Relaxed surfaces of RbAsS6 (Pmn21)

Miller indices refer to the conventional cell with roughly a = 7.2 Å, b = 8.2 Å, c = 7.4 Å. A slab's termination, or an adsorbate's site, needn't be the most stable one. Unless it was free, the lattice is the bulk crystal's, which may come from another functional.

A (311) slab (16 As, 16 Rb and 96 S atoms), relaxed in r2SCAN+rVV10 with the first 38 atoms held:
128
Lattice="11.0557 0 0 3.7518 18.0046 0 0 0 36.7225" pbc="T T F"
Rb 7.249 10.891 15.706
Rb 0.49 1.358 15.938
S 7.415 14.45 16.039
S 10.961 9.57 16.285
As 3.88 9.316 16.396
S 13.451 14.09 16.357
S 8.53 17.568 16.726
S 7.162 4.398 16.781
S 12.062 17.072 16.943
S 4.03 12.973 16.968
S 5.109 7.7 17.105
S 3.579 2.513 17.326
S 8.599 2.99 17.277
As 13.949 16.127 17.358
S 12.098 10.735 17.547
S 5.214 1.306 17.734
Rb 2.313 5.857 17.913
Rb 10.361 14.33 18.146
S 2.479 9.416 18.247
S 6.025 4.537 18.493
As 10 4.283 18.604
S 8.515 9.057 18.564
S 3.594 12.535 18.933
S 5.978 17.369 18.988
S 10.15 7.94 19.176
S 7.127 12.039 19.151
S 11.229 2.667 19.313
S 13.451 15.484 19.534
S 7.415 15.961 19.485
As 9.013 11.094 19.565
S 7.162 5.702 19.754
S 4.03 14.277 19.942
Rb 8.433 0.824 20.121
Rb 5.425 9.297 20.354
S 8.599 4.383 20.454
S 4.841 17.508 20.7
S 3.579 4.024 20.772
As 8.816 17.254 20.812
S 12.118 5.554 7.724
S 2.509 4.397 8.632
S 10.749 5.997 9.191
S 12.913 11.064 9.749
S 7.131 0.641 9.853
As 3.679 6.002 9.877
S 3.554 9.954 10.115
S 11.654 7.487 10.287
S 12.505 17.59 10.577
As 13.497 13.134 10.699
S 11.544 13.974 10.882
S 4.723 4.651 11.169
S 5.865 0.901 11.446
S 1.994 6.476 11.438
Rb 1.919 2.979 11.625
As 9.808 1.276 11.755
S 8.307 6.053 11.913
Rb 10.324 11.153 11.937
S 3.473 9.473 12.115
S 9.861 4.808 12.441
S 6.037 14.433 12.363
S 6.734 2.413 12.549
S 0.195 0.103 12.843
S 7.43 9.272 12.773
As 9.127 7.969 12.942
S 13.528 12.423 12.938
S 7.448 13.012 12.877
S 4.133 11.183 13.081
S 8.294 1.439 13.506
Rb 12.389 15.905 13.492
Rb 5.399 6.672 13.648
S 4.86 14.564 14.043
S 3.504 1.09 14.162
As 8.843 14.318 14.202
S 9.571 4.331 14.419
S 12.118 9.417 14.588
S 5.168 0.024 14.76
S 2.145 4.149 14.907
As 4.034 3.154 15.123
S 2.482 8.005 15.097
S 10.024 12.748 15.088
S 8.721 7.362 15.155
S 5.951 15.749 15.339
S 10.264 6.009 15.435
S 9.714 7.483 21.127
S 2.418 7.187 21.226
S 10.152 15.688 21.416
S 11.633 12.699 21.491
S 5.141 2.958 21.64
S 13.233 11.404 21.674
S 8.501 10.428 21.784
As 4.097 6.017 21.857
S 2.22 0.648 21.978
S 10.134 9.221 22.162
Rb 7.325 13.799 22.182
Rb 11.464 4.429 22.253
S 7.393 17.32 22.709
As 3.491 12.783 22.965
S 5.078 11.36 23.282
S 10.653 12.476 23.296
S 8.834 1.827 23.376
S 4.492 2.486 23.54
S 13.993 16.736 23.502
S 7.479 6.959 23.643
S 3.225 5.463 23.973
S 5.889 8.223 23.975
Rb 1.96 8.941 24.091
As 10.474 0.864 24.388
Rb 10.53 16.953 24.46
S 11.778 13.594 24.621
S 4.712 4.207 24.665
S 4.313 15.805 24.735
S 10.573 6.518 24.971
As 9.044 8.027 25.027
S 13.425 12.406 25.015
Rb 8.106 4.265 25.545
S 7.983 14.77 25.546
S 5.095 7.671 25.806
S 9.037 11.634 26.007
S 9.298 0.491 26.383
Rb 5.726 12.324 26.385
S 3.281 15.506 26.501
As 9.309 13.771 26.906
S 8.086 7.357 27.09
S 6.396 8.535 27.164
S 10.12 10.518 27.359
S 14.399 17.335 27.444
S 7.846 13.499 28.729
S 8.87 10.367 28.994
S 8.98 12.213 29.884

A (111) slab (6 As, 6 Rb and 36 S atoms), relaxed in r2SCAN+rVV10 with the first 27 atoms held:
48
Lattice="10.3379 0 0 5.0594 9.7142 0 0 0 31.3638" pbc="T T F"
S 6.809 6.234 12.326
Rb 7.519 1.101 12.606
S 11.978 6.825 12.697
Rb 2.35 1.834 13.067
S 6.992 7.968 13.444
S 9.734 3.746 13.719
S 6.514 4.779 13.754
As 4.764 8.352 13.975
S 4.537 4.999 14.291
S 11.683 6.169 14.628
S 9.706 5.59 14.662
S 10.284 9.429 15.059
S 10.394 0.227 15.38
S 4.565 6.65 15.543
As 4.873 1.671 15.881
S 7.102 2.315 15.996
S 12.087 3.485 16.702
Rb 7.519 8.066 16.982
S 6.918 4.076 17.073
Rb 12.688 8.799 17.443
S 12.271 5.219 17.82
S 4.675 0.996 18.095
S 1.455 2.03 18.13
As 10.042 5.603 18.351
S 9.816 2.25 18.667
S 4.647 2.841 19.038
S 6.624 3.42 19.004
S 11.913 9.377 8.007
S 6.93 1.334 9.213
S 11.724 7.781 9.291
As 4.696 1.535 9.817
S 9.748 7.802 9.868
S 10.33 2.275 10.905
S 9.66 9.38 11.208
As 9.982 4.303 11.436
S 5.03 2.893 11.456
S 12.216 5.089 11.606
S 4.835 7.257 19.406
S 10.407 7.184 19.782
S 9.86 3.88 19.957
S 6.909 9.479 20.69
As 4.673 8.869 20.813
Rb 12.924 5.123 20.945
Rb 7.52 6.145 21.112
S 2.033 1.023 22.312
S 4.814 7.494 22.735
S 7.115 9.469 23.947
S 5.167 8.881 24.234

A (302) slab (12 As, 12 Rb and 72 S atoms), relaxed in r2SCAN+rVV10 with the first 41 atoms held:
96
Lattice="8.2255 0 0 0 26.4639 0 0 0 29.9086" pbc="T T F"
S 4.462 11.424 12.7
As 1.791 21.741 12.664
Rb 0.433 8.372 12.753
S 2.398 11.361 12.874
S 7.923 21.329 12.933
S 3.292 14.62 12.993
S 5.828 24.673 12.997
S 3.764 24.857 13.009
As 6.435 0.347 13.673
S 3.764 16.493 13.71
Rb 7.793 13.442 13.762
S 5.828 16.43 13.883
S 0.302 26.399 13.942
S 2.398 3.278 14.006
S 4.462 3.463 14.019
S 4.934 19.69 14.003
As 1.791 5.416 14.682
S 4.462 21.563 14.719
Rb 0.433 18.511 14.772
S 2.398 21.5 14.893
S 7.923 5.004 14.951
S 5.828 8.348 15.016
S 3.764 8.532 15.028
S 3.292 24.759 15.012
S 3.764 0.168 15.728
As 6.435 10.486 15.692
Rb 7.793 23.581 15.781
S 5.828 0.105 15.902
S 4.934 3.365 16.021
S 0.302 10.074 15.961
S 2.398 13.417 16.025
S 4.462 13.602 16.037
S 4.462 5.238 16.738
As 1.791 15.555 16.701
Rb 0.433 2.186 16.79
S 2.398 5.175 16.912
S 3.292 8.434 17.031
S 7.923 15.143 16.97
S 5.828 18.487 17.034
S 3.764 18.671 17.047
Rb 7.793 7.256 17.8
S 4.041 25.252 7.835
S 1.986 25.315 7.982
As 1.631 1.095 8.622
S 3.928 4.359 8.921
S 5.986 4.302 8.964
S 7.847 0.899 9.315
As 6.471 6.485 9.678
S 4.752 25.247 9.761
S 2.207 9.431 9.993
S 4.257 9.632 9.993
S 0.283 6.186 10.248
S 4.581 0.747 10.389
As 1.606 11.581 10.682
S 2.549 0.914 10.767
Rb 0.336 24.591 10.82
S 3.328 4.246 10.884
S 5.937 14.476 11.032
S 3.893 14.712 11.02
S 7.828 11.185 11.326
Rb 7.876 3.318 11.617
S 3.616 6.162 11.615
As 6.578 16.633 11.678
S 5.674 6.231 11.872
S 4.844 9.523 11.956
S 2.399 19.62 11.969
S 4.451 19.785 12.005
S 0.367 16.257 12.303
S 3.765 10.276 17.819
As 6.347 20.616 17.76
S 0.251 20.292 17.88
S 5.84 10.217 17.981
S 4.901 13.448 18.058
S 3.877 23.869 18.23
Rb 0.475 12.253 18.409
S 0.836 25.533 18.475
As 2.93 25.936 18.838
S 4.444 15.284 18.865
S 2.365 15.252 18.989
S 3.338 18.479 19.072
S 5.712 24.159 19.111
S 4.507 2.517 19.276
S 7.48 4.129 19.367
Rb 7.834 17.384 19.408
S 3.825 20.28 19.947
As 5.457 4.539 19.952
Rb 1.21 22.601 19.98
S 5.896 20.295 20.051
S 2.651 2.697 20.158
Rb 7.281 1.084 20.708
S 5.461 23.73 21.132
S 2.672 25.427 21.149
S 4.599 25.448 21.897
S 2.954 2.262 22.163
S 5.766 3.93 22.209
S 3.825 3.969 22.912

A (101) slab (12 As, 12 Rb and 72 S atoms), relaxed in r2SCAN+rVV10 with the first 48 atoms held:
96
Lattice="10.3379 0 0 0 16.4511 0 0 0 31.4034" pbc="T T F"
S 3.714 3.292 12.133
S 8.883 4.934 12.133
S 3.714 11.517 12.133
S 8.883 13.159 12.133
S 5.691 3.764 12.47
S 0.522 4.462 12.47
S 5.691 11.989 12.47
S 0.522 12.687 12.47
S 0.494 2.398 12.653
S 5.663 5.828 12.653
S 0.494 10.624 12.653
S 5.663 14.053 12.653
Rb 7.878 0.433 13.118
Rb 2.709 7.793 13.118
Rb 7.878 8.658 13.118
Rb 2.709 16.018 13.118
S 3.127 2.398 15.342
S 8.479 3.764 15.318
S 3.31 4.462 15.318
S 8.295 5.828 15.342
S 3.127 10.624 15.342
S 8.479 11.989 15.318
S 3.31 12.687 15.318
S 8.295 14.053 15.342
As 5.355 1.791 15.587
As 0.186 6.435 15.587
As 5.355 10.017 15.587
As 0.186 14.66 15.587
S 10.173 0.302 15.932
S 5.004 7.923 15.932
S 10.173 8.528 15.932
S 5.004 16.149 15.932
S 8.774 3.292 17.301
S 3.605 4.934 17.301
S 8.774 11.517 17.301
S 3.605 13.159 17.301
S 0.413 3.764 17.638
S 5.582 4.462 17.638
S 0.413 11.989 17.638
S 5.582 12.687 17.638
S 5.554 2.398 17.821
S 0.385 5.828 17.821
S 5.554 10.624 17.821
S 0.385 14.053 17.821
Rb 2.599 0.433 18.286
Rb 7.768 7.793 18.286
Rb 2.599 8.658 18.286
Rb 7.768 16.018 18.286
Rb 2.717 0.468 8.684
Rb 2.717 8.694 8.684
S 3.484 3.715 10.125
S 3.276 5.767 10.093
S 3.484 11.941 10.125
S 3.276 13.992 10.093
S 8.304 2.386 10.169
S 8.581 4.437 10.156
S 8.304 10.611 10.169
S 8.581 12.663 10.156
As 0.202 1.851 10.43
As 5.522 6.426 10.425
As 0.202 10.076 10.43
As 5.522 14.651 10.425
S 0.132 7.951 10.724
S 0.132 16.176 10.724
S 5.131 0.281 10.826
S 5.131 8.507 10.826
S 4.879 7.217 20.302
S 4.879 15.443 20.302
S 10.335 0.186 20.42
S 10.335 8.412 20.42
S 3.358 4.215 20.611
S 3.358 12.44 20.611
S 8.511 3.107 20.683
S 8.511 11.333 20.683
As 5.473 5.217 20.83
As 5.473 13.442 20.83
As 0.333 2.258 20.901
As 0.333 10.483 20.901
S 9.008 5.037 21.223
S 9.008 13.263 21.223
S 3.818 2.348 21.373
S 3.818 10.573 21.373
Rb 2.221 6.904 22.445
Rb 2.221 15.13 22.445
S 5.418 5.496 23.147
S 5.418 13.722 23.147
S 0.297 2.068 23.22
S 0.297 10.293 23.22
S 9.103 4.979 23.294
S 9.103 13.205 23.294
S 3.886 2.613 23.421
S 3.886 10.839 23.421
S 5.701 3.532 23.73
S 0.568 4.058 23.696
S 5.701 11.757 23.73
S 0.568 12.284 23.696

A (212) slab (10 As, 10 Rb and 60 S atoms), relaxed in r2SCAN+rVV10 with the first 40 atoms held:
80
Lattice="10.3379 0 0 5.0594 17.2437 0 0 0 30.6486" pbc="T T F"
As 9.932 11.192 12.546
S 12.161 11.844 12.494
S 4.537 4.612 12.629
S 11.683 5.829 12.658
S 9.706 5.278 12.838
S 6.809 13.155 12.88
S 11.978 13.821 13.089
S 4.565 6.526 13.422
S 6.992 15.116 13.522
As 4.764 15.622 13.938
Rb 7.519 8.261 14.454
S 6.514 12.11 14.631
Rb 12.688 9.087 14.714
S 10.284 16.939 14.713
S 10.394 0.272 14.894
S 9.734 11.101 14.859
As 4.873 1.796 15.012
S 7.102 2.448 14.959
S 4.537 12.459 15.094
S 11.683 13.676 15.123
S 1.75 3.758 15.345
S 9.706 13.125 15.303
S 6.918 4.424 15.555
S 4.565 14.373 15.887
S 1.933 5.72 15.987
As 10.042 6.226 16.403
Rb 7.519 16.109 16.919
S 1.455 2.714 17.096
S 5.225 7.543 17.178
Rb 12.688 16.935 17.179
S 4.675 1.705 17.324
S 10.394 8.12 17.359
S 7.102 10.296 17.424
As 4.873 9.643 17.477
S 9.816 3.063 17.559
S 6.624 4.28 17.588
S 4.647 3.729 17.768
S 12.087 11.606 17.811
S 6.918 12.272 18.02
S 9.844 4.977 18.352
S 11.963 15.052 7.85
S 11.987 16.985 8.555
As 4.68 0.07 9.102
S 11.779 13.854 9.514
S 9.792 13.989 10.035
S 10.31 1.008 10.147
As 9.992 3.118 10.129
S 1.884 3.865 10.074
S 4.973 1.815 10.306
S 6.782 5.512 10.451
S 11.986 5.832 10.612
S 9.648 15.852 10.925
S 6.997 7.449 11.13
As 4.761 7.941 11.577
Rb 7.483 0.375 11.86
S 6.528 4.354 12.129
Rb 2.378 1.264 12.3
S 9.749 3.238 12.462
S 10.26 9.073 12.492
S 5.063 9.64 12.869
S 12.332 13.572 18.379
As 10.154 14.099 18.917
Rb 2.571 6.513 19.016
Rb 7.725 7.539 19.241
S 4.968 16.054 19.409
S 11.882 10.611 19.615
S 4.755 9.501 19.848
S 10.555 15.992 19.865
S 6.69 12.123 20.075
S 1.965 1.324 20.212
S 9.939 10.935 20.194
As 10.076 0.696 20.437
S 4.741 11.509 20.373
S 9.998 12.879 20.94
Rb 13.101 14.426 21.402
Rb 7.642 15.487 21.415
S 2.114 2.79 21.649
S 15.19 16.919 22.618
S 2.119 1.776 23.484
S 10.505 1.246 23.904

A (211) slab (8 As, 8 Rb and 48 S atoms), relaxed in r2SCAN+rVV10 with the first 39 atoms held:
64
Lattice="11.0557 0 0 -1.184 13.1579 0 0 0 32.463" pbc="T T F"
S 6.025 1.489 12.635
As 9.013 8.132 12.593
S 10.15 4.958 12.738
As 10 1.257 12.788
S 7.162 2.849 13.684
Rb 5.425 6.493 13.671
S -1.011 12.941 13.758
S 1.042 9.631 13.992
S 8.599 1.666 14.595
S 9.714 4.855 14.749
S 2.479 8.326 14.717
S 8.515 7.864 14.846
Rb 7.249 11.26 14.864
S 3.579 1.366 14.968
S 2.191 4.403 15.046
S 10.15 6.743 15.45
As 4.077 3.541 15.614
S -0.095 10.055 15.656
S 5.214 0.367 15.759
As 3.88 9.824 15.808
Rb 0.49 1.902 16.692
S 1.042 11.416 16.704
S 5.109 8.349 16.779
S 7.162 5.039 17.013
S 2.479 10.233 17.616
S 8.599 3.734 17.738
S 4.778 0.264 17.769
S 3.579 3.272 17.867
Rb 2.313 6.668 17.884
S 8.515 9.932 17.989
S 7.127 12.97 18.067
S 5.214 2.151 18.471
As 9.013 12.107 18.634
S 6.025 5.464 18.677
As 10 5.232 18.829
S 10.15 8.933 18.779
S 7.162 6.824 19.725
Rb 5.425 10.468 19.713
S 0.173 3.758 19.799
S 1.243 5.27 7.854
S 2.713 4.134 8.755
S -0.048 5.79 9.368
As 3.966 5.761 9.873
S 0.903 7.317 10.366
S 7.16 1.063 10.979
S 4.969 4.39 11.183
S 2.362 6.345 11.472
S 7.432 12.93 11.672
Rb 2.097 2.935 11.858
S 8.53 5.935 11.917
S 7.09 9.018 12.262
Rb 8.181 2.167 20.518
S 8.584 5.643 20.673
S 9.739 8.89 20.808
S 8.525 11.894 20.921
S 3.706 5.204 21.058
S 3.157 8.322 21.081
S -0.894 10.775 21.527
S 4.492 3.55 22.017
Rb 0.687 6.235 22.11
As 4.529 7.067 22.156
S 3.49 3.529 23.819
S 3.314 6.8 24.168
S 4.247 5.105 24.894

A (211) slab (12 As, 12 Rb and 72 S atoms), relaxed in r2SCAN+rVV10 with the first 39 atoms held:
96
Lattice="11.0557 0 0 -1.184 13.1579 0 0 0 38.5048" pbc="T T F"
As 4.077 3.541 15.614
S -0.095 10.055 15.656
S 5.214 0.367 15.759
As 3.88 9.824 15.808
Rb 0.49 1.902 16.692
S 1.042 11.416 16.704
S 5.109 8.349 16.779
S 7.162 5.039 17.013
S 2.479 10.233 17.616
S 8.599 3.734 17.738
S 4.778 0.264 17.769
S 3.579 3.272 17.867
Rb 2.313 6.668 17.884
S 8.515 9.932 17.989
S 7.127 12.97 18.067
S 5.214 2.151 18.471
As 9.013 12.107 18.634
S 6.025 5.464 18.677
As 10 5.232 18.829
S 10.15 8.933 18.779
S 7.162 6.824 19.725
Rb 5.425 10.468 19.713
S 0.173 3.758 19.799
S 2.226 0.448 20.033
S 8.599 5.641 20.637
S 9.714 8.831 20.79
S 2.479 12.301 20.759
Rb 8.433 2.077 20.905
S 8.515 11.839 20.887
S 3.579 5.341 21.01
S 2.191 8.379 21.088
S -0.906 10.718 21.492
S 1.089 0.872 21.698
As 4.077 7.516 21.655
S 5.214 4.342 21.8
As 5.064 0.641 21.85
S 2.226 2.233 22.746
Rb 0.49 5.877 22.734
S 5.109 12.324 22.82
S 1.126 5.093 7.95
S 2.524 3.94 8.936
S -0.195 5.715 9.398
As 3.785 5.575 10.036
S 0.782 7.234 10.382
S 7.178 0.402 10.851
S 4.79 4.255 11.387
S 2.161 6.256 11.577
S 7.616 12.586 11.685
S 8.224 5.949 11.941
Rb 1.924 2.849 12.095
S 5.938 0.862 12.415
S 6.794 9.01 12.442
As 9.878 1.233 12.648
As 8.741 8.15 12.58
S 9.884 4.964 12.65
S 6.828 2.498 13.307
Rb 5.339 6.439 13.788
S 0.249 0.164 13.858
S 1.041 9.609 13.994
S 8.386 1.641 14.375
S 9.621 4.781 14.683
S 2.48 8.329 14.738
Rb 7.459 11.294 14.789
S 8.545 7.808 14.91
S 3.572 1.349 14.977
S 2.183 4.46 15.198
S 10.18 6.637 15.418
S 6.585 9.524 23.347
S 8.188 8.245 23.614
S 3.642 1.043 23.689
S 4.787 4.221 23.82
Rb 2.295 10.635 23.754
S 3.551 7.234 23.948
S 8.891 3.735 24.014
S 10.215 0.63 24.608
S 5.169 6.105 24.574
As 9.544 9.735 24.728
As 10.501 2.876 25.146
S 5.615 9.508 25.169
S 0.022 8.333 25.329
Rb 6.783 1.116 25.44
S -0.733 13.064 26.043
Rb 8.314 6.27 26.217
S 6.721 10.81 26.332
S 8.404 9.703 26.814
S 3.234 12.231 26.854
S 9.286 2.891 27.172
S 9.227 13.088 27.811
S 3.677 9.169 28.043
Rb 0.555 10.384 27.998
S 10.526 1.878 28.482
As 4.274 11.385 28.53
S 4.107 8.167 29.798
S 2.612 11.872 30.126
S 2.63 8.75 31.107
S 3.162 10.644 31.694

A (120) slab (6 As, 6 Rb and 36 S atoms), relaxed in r2SCAN+rVV10 with the first 26 atoms held:
48
Lattice="7.3871 0 0 0 16.6395 0 0 0 30.625" pbc="T T F"
Rb 3.443 16.426 12.255
As 3.279 4.029 12.401
S 0.078 0.149 12.894
S 0.859 6.736 13.13
S 1.007 10.675 13.264
S 4.7 2.821 13.786
S 4.552 6.76 13.92
S 3.772 13.347 14.156
As 6.973 9.467 14.649
Rb 7.136 13.71 14.795
S 1.007 7.66 14.979
S 0.859 3.272 15.1
S 5.729 5.582 15.132
S 2.036 1.627 15.493
S 4.552 3.938 15.525
S 4.7 16.19 15.646
Rb 3.443 10.139 15.83
As 3.279 14.382 15.976
S 0.078 10.502 16.469
S 0.859 0.449 16.705
S 1.007 4.389 16.839
S 4.7 13.174 17.361
S 4.552 0.474 17.495
S 3.772 7.06 17.731
As 6.973 3.181 18.224
Rb 7.136 7.424 18.37
S 0.924 15.842 7.957
S 2.11 14.226 8.395
S 0.958 13.019 9.594
S 1.001 0.354 9.68
S 3.76 2.884 10.66
As 6.976 15.775 11.057
S 1.001 13.982 11.428
Rb 7.134 3.298 11.457
S 0.799 9.585 11.519
S 1.965 7.923 11.86
S 4.687 5.869 12.057
S 0.994 1.34 18.568
S 5.659 15.926 18.765
S 4.492 14.264 19.106
Rb 3.441 3.911 19.168
S 4.694 9.868 19.197
As 3.282 8.074 19.568
S 0.066 4.326 19.965
S 4.694 6.856 20.945
S 4.651 10.83 21.031
S 5.803 9.623 22.23
S 4.618 8.007 22.668

A (221) slab (10 As, 10 Rb and 60 S atoms), relaxed in r2SCAN+rVV10 with the first 49 atoms held:
80
Lattice="10.9528 0 0 -4.7754 15.7409 0 0 0 32.6405" pbc="T T F"
Rb -0.325 3.603 12.483
S -2.615 11.195 12.677
S 1.754 14.339 12.788
As 4.832 15.722 12.859
S 3.899 6.564 13.048
S 3.043 2.581 13.345
S 0.559 10.489 13.449
As -1.043 12.134 13.805
S 6.093 1.743 14.049
S 3.231 14.699 14.196
S 2.472 5.773 14.306
S 5.522 6.867 14.3
Rb -2.063 8.204 14.294
S -4.548 15.737 14.327
S 4.666 3.161 14.495
S 2.035 11.127 14.755
Rb 5.852 12.411 15.032
S 8.338 4.262 15.226
S 1.754 7.406 15.337
As 4.832 8.788 15.408
S -0.877 15.372 15.597
S -1.732 11.388 15.894
S 0.559 3.556 15.997
As -1.043 5.2 16.354
S 1.317 10.551 16.598
S 3.231 7.766 16.745
Rb 8.89 1.271 16.843
S 0.747 15.674 16.848
S 6.404 8.803 16.875
S -2.303 14.58 16.855
S -0.109 11.968 17.044
S 2.035 4.194 17.304
Rb 5.852 5.478 17.581
S 3.563 13.069 17.775
S 1.754 0.472 17.886
As 4.832 1.855 17.957
S -0.877 8.438 18.146
S 9.221 4.455 18.443
S 6.736 12.363 18.546
As 5.135 14.008 18.903
S 1.317 3.617 19.147
S 3.231 0.832 19.294
S 6.404 1.87 19.424
S -2.303 7.647 19.404
S 0.747 8.741 19.397
Rb 4.115 10.079 19.392
S -0.109 5.035 19.593
S -2.74 13.001 19.853
Rb 1.077 14.285 20.13
S 8.962 4.848 8.041
S 7.461 3.951 9.123
S -0.45 5.162 9.38
S 6.595 5.478 10.196
S 1.897 2.048 10.395
As -1.28 6.99 10.548
S 3.913 13.561 10.469
S 5.262 1.532 10.865
As 3.562 3.156 11.126
S 7.984 5.853 11.688
S 2.471 12.749 11.69
S 5.527 13.82 11.738
Rb -2.039 15.071 11.954
S 6.702 2.261 12.142
S 0.099 6.861 12.198
S 3.885 6.715 20.443
S 7.937 9.262 20.461
As 0.087 10.625 20.581
S 4.437 13.325 21.025
Rb 4.135 3.449 21.312
S 6.804 5.561 21.394
S -3.45 12.535 21.729
S -1.577 9.609 21.914
As 5.267 7.177 22.022
S 1.725 10.589 21.955
S 6.066 13.954 22.138
Rb 0.981 7.335 22.298
S 8.061 5.49 23.029
S 4.154 5.913 23.673
S 6.975 4.468 24.451
S 5.596 5.81 25.16

A (221) slab (14 As, 14 Rb and 84 S atoms), relaxed in r2SCAN+rVV10 with the first 49 atoms held:
112
Lattice="10.9528 0 0 -4.7754 15.7409 0 0 0 37.7382" pbc="T T F"
Rb 5.852 12.411 15.032
S 8.338 4.262 15.226
S 1.754 7.406 15.337
As 4.832 8.788 15.408
S -0.877 15.372 15.597
S -1.732 11.388 15.894
S 0.559 3.556 15.997
As -1.043 5.2 16.354
S 1.317 10.551 16.598
S 3.231 7.766 16.745
Rb 8.89 1.271 16.843
S 0.747 15.674 16.848
S 6.404 8.803 16.875
S -2.303 14.58 16.855
S -0.109 11.968 17.044
S 2.035 4.194 17.304
Rb 5.852 5.478 17.581
S 3.563 13.069 17.775
S 1.754 0.472 17.886
As 4.832 1.855 17.957
S -0.877 8.438 18.146
S 9.221 4.455 18.443
S 6.736 12.363 18.546
As 5.135 14.008 18.903
S 1.317 3.617 19.147
S 3.231 0.832 19.294
S 6.404 1.87 19.424
S -2.303 7.647 19.404
S 0.747 8.741 19.397
Rb 4.115 10.079 19.392
S -0.109 5.035 19.593
S -2.74 13.001 19.853
Rb 1.077 14.285 20.13
S 3.563 6.136 20.324
S 7.932 9.28 20.434
As 0.057 10.662 20.506
S 10.076 1.505 20.694
S 4.445 13.262 20.992
S 6.736 5.43 21.095
As 5.135 7.075 21.452
S -3.458 12.425 21.696
S -1.544 9.64 21.843
S 0.747 1.807 21.946
Rb 4.115 3.145 21.941
S 8.65 0.713 21.953
S 1.629 10.677 21.973
S 6.068 13.842 22.142
S 8.213 6.068 22.402
Rb 1.077 7.352 22.679
S 8.742 4.98 7.938
S 7.226 4.104 9.014
S -0.635 5.18 9.257
S 6.418 5.63 10.131
S 4.161 13.488 10.403
As -1.361 7.013 10.493
S 1.705 2.019 10.561
S 5.059 1.56 10.773
As 3.379 3.162 11.217
S 2.667 12.612 11.511
S 7.836 5.937 11.611
S 5.669 13.814 11.781
S 6.609 2.231 11.951
S 0.004 6.788 12.139
Rb -2.036 15.116 12.133
Rb -0.712 3.575 12.289
S 1.829 14.174 12.554
S -2.777 11.216 12.799
As 4.839 15.675 12.887
S 3.925 6.557 13.06
S 0.546 10.391 13.412
S 3.037 2.574 13.473
As -1.066 12.047 13.758
S 6.12 1.699 13.882
S 3.188 14.556 14.073
Rb -2.172 8.193 14.198
S 2.501 5.773 14.313
S 5.534 6.885 14.325
S 4.765 3.146 14.465
S -4.68 15.686 14.502
S 1.967 11.107 14.72
S 7.921 2.318 23.003
S -0.731 15.411 23.011
As 0.048 3.666 23.101
S 4.392 10.035 23.262
S 4.433 6.28 23.558
S 6.217 10.567 24.066
Rb -0.596 12.116 24.225
S 7.496 5.482 24.251
S 9.392 2.6 24.449
S 2.251 14.523 24.379
As 5.315 0.341 24.61
S 1.641 3.699 24.551
S 6.027 6.845 24.75
Rb 1.111 0.186 24.835
S 3.4 9.152 24.843
As 5.534 12.47 25.194
S -0.64 8.723 25.591
S 2.725 10.764 25.947
S 3.299 15.003 26.092
S -3.534 12.807 26.174
S -0.603 14.985 26.337
Rb -0.691 5.266 26.432
Rb 7.212 9.518 26.975
S 4.388 11.415 26.987
S 1.911 7.238 27.253
As 0.353 8.963 27.485
S 2.251 14.105 27.625
S 0.653 15.36 27.938
S -1.304 7.721 28.646
S 2.509 6.983 29.211
S 0.974 5.96 30.122
S -0.459 7.379 30.505

A (301) slab (10 As, 10 Rb and 60 S atoms), relaxed in r2SCAN+rVV10 with the first 44 atoms held:
80
Lattice="8.2255 0 0 0 23.3115 0 0 0 30.657" pbc="T T F"
S 2.398 3.138 12.534
S 5.828 14.794 12.534
S 4.462 3.313 12.593
Rb 0.433 8.383 12.647
S 3.764 14.969 12.593
Rb 7.793 20.039 12.647
S 4.462 11.343 13.389
S 3.764 22.999 13.389
S 2.398 11.237 13.54
S 5.828 22.893 13.54
As 1.791 5.027 13.742
As 6.435 16.683 13.742
S 7.923 4.559 13.895
S 0.302 16.215 13.895
S 4.934 2.698 14.502
S 3.292 14.354 14.502
S 5.828 7.771 14.825
S 2.398 19.427 14.825
Rb 0.433 1.36 14.938
S 3.764 7.946 14.885
Rb 7.793 13.016 14.938
S 4.462 19.602 14.885
S 4.462 4.32 15.68
S 3.764 15.976 15.68
S 2.398 4.214 15.832
S 5.828 15.87 15.832
As 6.435 9.66 16.034
As 1.791 21.316 16.034
S 0.302 9.192 16.186
S 7.923 20.848 16.186
S 3.292 7.331 16.794
S 4.934 18.987 16.794
S 5.828 0.749 17.117
S 2.398 12.404 17.117
S 3.764 0.924 17.177
Rb 7.793 5.993 17.23
S 4.462 12.579 17.177
Rb 0.433 17.649 17.23
S 3.764 8.954 17.972
S 4.462 20.609 17.972
S 5.828 8.847 18.124
S 2.398 20.503 18.124
As 6.435 2.637 18.325
As 1.791 14.293 18.325
S 4.095 5.169 7.732
S 6.151 5.208 7.895
As 6.497 7.211 9.099
S 3.399 4.652 9.594
S 0.286 6.834 9.692
S 5.971 21.756 10.226
S 2.226 10.086 10.251
S 4.28 10.284 10.307
S 3.913 21.947 10.292
Rb 7.757 3.799 10.5
S 3.555 6.385 10.711
S 5.583 6.481 11.128
As 6.534 0.342 11.458
As 1.627 11.997 11.465
S 0.365 23.233 11.868
S 7.833 11.484 11.953
S 4.85 9.694 12.188
S 3.369 21.361 12.177
S 7.914 13.936 18.316
S 0.32 2.22 18.382
S 3.351 0.261 19.101
S 4.894 11.969 19.107
Rb 7.798 22.366 19.166
Rb 0.455 10.66 19.257
S 4.011 5.622 19.624
S 1.069 7.249 20.166
S 4.388 13.557 20.309
S 3.876 1.806 20.355
S 5.944 1.755 20.44
S 5.889 5.597 20.465
S 2.325 13.481 20.463
As 3.12 7.483 20.754
Rb 1.203 4.108 21.056
S 5.633 4.722 22.327
S 2.883 6.419 22.866
S 4.849 6.247 23.466
